Relaxed crystal structures

PbGeO3 (Pm-3m), relaxed in r2SCAN:
{"group": "Pm-3m", "cell": {"a": 3.85}, "sites": [["Pb", "1a", 0, 0, 0], ["Ge", "1b", 0.5, 0.5, 0.5], ["O", "3c", 0, 0.5, 0.5]]}

PbBeGeO4 (I-4), relaxed in r2SCAN:
{"group": "I-4", "cell": {"a": 5.152, "c": 7.174}, "sites": [["Ge", "2a", 0, 0, 0], ["Pb", "2b", 0, 0, 0.5], ["Be", "2c", 0, 0.5, 0.25], ["O", "8g", 0.1242, 0.2539, 0.1374]]}

PbBeGeO4 (I-4), relaxed in PBEsol:
{"group": "I-4", "cell": {"a": 5.149, "c": 7.105}, "sites": [["Ge", "2a", 0, 0, 0], ["Pb", "2b", 0, 0, 0.5], ["Be", "2c", 0, 0.5, 0.25], ["O", "8g", 0.1282, 0.2532, 0.1389]]}

PbBeGeO4 (I-4), relaxed in HSE06:
{"group": "I-4", "cell": {"a": 5.144, "c": 7.195}, "sites": [["Ge", "2a", 0, 0, 0], ["Pb", "2b", 0, 0, 0.5], ["Be", "2c", 0, 0.5, 0.25], ["O", "8g", 0.1226, 0.2544, 0.136]]}

PbBeGeO4 (R3), relaxed in r2SCAN:
{"group": "R3", "cell": {"a": 5, "c": 13.402}, "sites": [["Ge", "3a", 0, 0, 0], ["O", "3a", 0, 0, 0.1291], ["Be", "3a", 0, 0, 0.2509], ["Pb", "3a", 0, 0, 0.5073], ["O", "9b", 0.3117, 0.3462, 0.9541]]}

PbBeO2 (C2221), relaxed in r2SCAN:
{"group": "C222_1", "cell": {"a": 3.91, "b": 15.515, "c": 3.744}, "sites": [["Pb", "4b", 0, 0.1473, 0.25], ["Be", "4a", 0.7157, 0, 0], ["O", "4b", 0, 0.9404, 0.25], ["O", "4b", 0, 0.5656, 0.25]]}
